Relaxed structures: amorphous Hf55Ta45 oxide

A learned potential made each cell by melting and quenching, and DFT then relaxed it at 0 K.

A cell of the glass, with its volume free (Hf17O69Ta14), relaxed in r2SCAN+rVV10:
100
Lattice="10.9529 0 0 0 10.9529 0 0 0 10.9529" pbc="T T T"
Ta 4.96 6.438 0.173
Hf 1.206 6.618 0.275
O 3.145 7.38 0.401
O 2.632 3.581 0.584
O 5.618 10.189 0.691
O 0.571 8.517 0.907
Ta 6.017 2.801 0.962
O 6.281 7.425 1.146
O 8.492 8.688 1.067
O 9.642 1.061 1.406
O 4.345 5.47 1.642
O 8.593 5.716 1.558
O 4.305 1.766 1.683
O 0.944 5.664 1.872
O 1.571 1.003 2.134
O 6.676 1.428 2.119
Ta 2.472 2.729 2.172
Hf 1.506 9.819 2.173
Ta 5.123 0.007 2.274
O 6.279 3.944 2.504
Hf 7.922 7.397 2.521
O 3.498 10.1 2.577
O 0.746 3.276 2.776
Hf 10.289 5.006 2.78
O 9.176 3.305 2.93
Hf 10.526 1.536 3.111
O 9.785 6.946 3.347
O 10.866 10.347 3.286
O 3.51 3.691 3.464
Ta 4.666 5.233 3.501
O 1.495 8.361 3.603
O 6.178 10.215 3.648
O 8.535 0.991 3.836
Hf 7.441 2.712 3.774
O 8.447 8.925 3.78
O 6.349 6.413 3.882
O 3.595 6.561 4.122
Hf 10.491 8.651 4.478
O 5.808 2.018 4.676
Ta 7.809 10.438 4.727
O 10.603 4.806 4.795
O 10.863 1.636 5.092
Hf 2.737 8.095 5.261
O 5.202 4.627 5.401
O 8.191 3.691 5.586
O 3.755 9.784 5.555
O 2.776 2.185 5.722
O 10.263 7.115 5.895
O 9.342 9.869 5.869
Ta 6.073 6.293 5.958
O 0.956 9.026 5.994
Hf 4.65 2.53 6.179
Ta 9.592 5.307 6.227
O 7.935 6.313 6.152
O 6.846 9.652 6.217
O 7.865 0.961 6.274
O 5.012 7.766 6.284
Hf 1.053 2.026 6.563
O 2.209 6.956 6.774
Ta 5.024 9.866 6.948
O 4.926 0.736 7.03
Ta 8.266 2.542 7.191
O 10.146 3.371 7.21
Hf 0.504 7.723 7.453
O 6.41 2.771 7.595
O 1.16 0.434 7.805
O 5.918 5.701 7.778
Hf 8.39 10.209 7.773
O 4.218 3.627 7.944
O 10.524 5.78 7.899
O 1.667 3.346 8.104
O 3.659 9.565 8.308
O 9.003 1.19 8.402
O 9.894 8.928 8.39
O 6.5 9.708 8.56
O 8.022 4.269 8.661
Ta 5.98 4.208 8.884
Hf 10.949 4.129 9.05
O 1.551 8.01 9.312
Ta 3.04 3.661 9.521
Ta 1.343 0.641 9.631
O 4.229 5.306 9.721
O 2.858 1.745 9.77
O 7.966 7.467 9.799
O 0.132 2.106 9.886
O 1.603 5.077 9.854
O 5.011 8.02 9.927
Ta 3.153 8.789 9.904
O 8.37 10.341 10.065
O 4.976 3.028 10.272
O 10.314 6.748 10.415
O 10.842 10.619 10.414
Hf 8.524 5.622 10.501
Hf 9.876 8.785 10.523
Hf 6.832 8.982 10.488
Hf 9.222 1.274 10.554
O 9.831 4.114 10.659
O 6.492 5.08 10.702
O 7.488 2.411 10.823
O 2.469 10.272 10.816

A cell of the glass, with its volume free (Hf17O69Ta14), relaxed in r2SCAN+rVV10:
100
Lattice="10.9293 0 0 0 10.9293 0 0 0 10.9293" pbc="T T T"
Hf 10.799 2.352 0.198
O 8.865 3.606 0.197
Ta 4.778 1.683 0.343
O 6.418 2.617 0.425
O 4.733 7.135 0.387
O 3.864 3.571 0.599
O 6.071 0.076 0.715
O 1.541 6.553 0.877
O 7.518 7.268 0.93
O 0.969 3.968 1.118
O 6.076 5.143 1.225
O 9.757 6.111 1.18
Ta 9.317 8.055 1.236
O 0.346 8.891 1.175
O 8.34 9.707 1.423
Ta 7.905 2.773 1.662
O 9.53 1.772 1.811
O 1.034 1.614 1.865
O 3.956 1.536 1.999
O 5.432 9.058 1.974
Hf 2.518 3.024 2.135
Hf 5.725 6.844 2.243
Hf 0.4 5.507 2.353
Ta 6.882 10.381 2.422
O 6.995 1.405 2.744
O 2.462 9.795 2.708
O 7.992 4.197 2.799
O 3.866 7.504 3.042
Ta 0.755 9.167 3.039
O 9.843 8.108 3.054
O 2.429 4.873 3.22
O 10.597 10.734 3.315
O 10.639 3.652 3.394
Ta 10.912 1.766 3.528
O 1.291 7.21 3.483
O 6.774 7.96 3.722
O 5.111 5.619 3.908
Hf 4.061 9.51 3.875
O 5.65 10.721 3.988
O 1.924 2.324 4.051
O 8.107 10.431 4.11
O 10.132 5.746 4.172
Ta 3.162 6.263 4.331
O 9.058 1.975 4.465
Hf 8.917 4.1 4.65
Hf 7.088 1.211 4.887
O 0.478 9.149 5.045
O 6.863 3.266 5.056
O 3.177 10.773 5.114
O 7.723 5.825 5.24
Hf 10.831 7.198 5.288
O 0.26 1.043 5.418
Hf 9.782 10.434 5.422
Ta 7.314 7.716 5.47
O 3.977 8.184 5.46
Hf 5.858 4.963 5.738
Hf 2.242 1.328 5.801
O 1.828 6.659 5.793
O 9.048 8.361 5.796
O 3.822 5.296 5.987
O 5.712 0.998 6.473
O 6.358 9.262 6.456
O 8.147 0.36 6.555
O 6.008 6.862 6.643
O 9.314 3.832 6.677
O 3.516 2.626 6.799
O 10.481 6.346 7.04
O 1.238 4.239 7.346
Ta 4.606 8.487 7.284
O 10.313 10.199 7.423
O 5.927 3.911 7.494
Hf 2.464 5.858 7.588
Ta 5.13 2.308 7.746
O 3.437 9.9 7.741
O 1.743 1.173 7.811
Ta 6.872 10.626 7.864
Ta 10.231 4.75 7.983
O 3.929 7.106 8.271
Hf 2.045 2.979 8.798
O 6.316 1.155 8.909
O 5.631 9.256 8.927
O 1.28 6.754 8.993
O 8.093 9.801 8.965
O 3.262 4.64 9.074
O 9.043 5.507 9.209
Ta 9.975 10.055 9.215
Hf 2.445 10.845 9.258
O 4.017 2.117 9.351
O 0.112 3.512 9.397
O 0.923 9.669 9.528
O 6.351 5.32 9.626
O 9.963 0.763 10.063
O 9.941 8.259 10.243
O 1.666 1.638 10.319
O 2.949 8.721 10.433
Ta 1.273 7.838 10.521
Hf 4.686 5.261 10.556
O 3.904 10.927 10.639
Hf 7.91 5.439 10.845
Hf 4.9 9.175 10.869

A cell of the glass, with its volume free (Hf17O69Ta14), relaxed in r2SCAN+rVV10:
100
Lattice="10.8984 0 0 0 10.8984 0 0 0 10.8984" pbc="T T T"
O 0.079 2.195 0.008
Hf 8.869 5.657 0.172
O 6.178 1.746 0.299
Hf 9.672 8.912 0.407
O 10.792 10.59 0.398
O 1.65 4.516 0.495
O 7.971 7.61 0.811
O 6.052 4.997 0.917
Hf 3.574 7.918 1.135
O 8.096 10.252 1.115
O 8.837 3.63 1.162
Hf 9.667 1.279 1.388
Hf 1.79 2.69 1.351
O 1.507 7.365 1.417
O 5.597 7.736 1.601
Hf 6.706 3.046 1.662
O 9.95 5.828 1.86
O 2.867 1.053 2.009
Ta 7.193 8.748 2.277
O 0.047 2.633 2.441
O 3.876 6.204 2.397
O 9.606 8.501 2.526
O 3.125 3.607 2.558
O 5.903 10.224 2.595
O 8.087 1.851 2.663
Ta 5.9 5.953 2.741
O 3.484 9.248 2.756
O 5.464 1.856 2.932
Hf 9.77 4.183 3.05
Hf 0.311 7.026 3.021
Ta 4.059 0.242 3.143
O 10.228 0.317 3.097
O 7.293 4.65 3.065
O 0.916 4.931 3.25
O 7.02 7.289 3.549
Ta 2.815 5.075 3.645
O 0.744 8.942 3.813
Hf 6.95 0.739 3.949
O 7.988 9.817 3.918
O 2.054 6.873 4.242
Ta 9.951 9.788 4.159
O 4.915 5.156 4.295
O 9.848 6.133 4.331
Hf 2.655 8.858 4.64
O 2.876 10.885 4.562
O 9.207 3.539 4.95
O 5.299 0.258 4.997
O 6.417 3.118 5.215
O 2.799 4.152 5.397
O 4.307 7.93 5.408
O 9.858 8.33 5.704
O 7.632 0.941 5.873
Hf 4.801 3.996 6.028
O 10.218 10.684 5.955
Ta 7.863 3.798 6.204
Ta 9.867 6.444 6.185
O 0.388 5.203 6.402
O 1.674 9.046 6.402
O 8.226 5.66 6.544
Hf 5.704 0.497 6.952
O 3.896 5.741 7.011
O 4.58 2.183 7.07
Ta 2.086 4.978 7.225
Ta 4.748 7.669 7.197
Hf 9.09 0.875 7.325
O 6.674 8.249 7.315
Ta 0.09 9.142 7.324
O 6.2 4.461 7.431
O 4.629 9.735 7.375
O 8.504 2.857 7.69
O 10.452 7.41 7.829
O 2.344 3.333 7.977
O 7.316 0.339 8.27
O 2.386 0.59 8.304
O 10.642 1.942 8.335
O 3.248 8.016 8.259
O 10.122 10.465 8.45
O 1.577 5.928 8.706
Ta 3.277 9.811 8.933
Ta 3.629 2.156 8.966
O 5.425 6.812 8.979
O 1.302 9.464 9.016
O 4.799 0.598 9.112
Ta 7.07 8.078 9.165
O 7.807 6.352 9.448
Hf 6.061 4.96 9.47
Hf 0.703 0.64 9.579
O 4.585 3.609 9.616
O 8.549 9.14 9.63
Hf 9.5 3.063 9.657
O 7.723 4.004 9.95
O 10.347 4.837 9.971
O 5.971 9.286 10.115
Hf 6.952 0.201 10.31
O 8.696 1.303 10.386
O 2.448 1.838 10.434
Ta 1.284 6.129 10.616
O 3.097 6.68 10.563
O 10.456 7.205 10.643
O 3.381 9.536 10.757
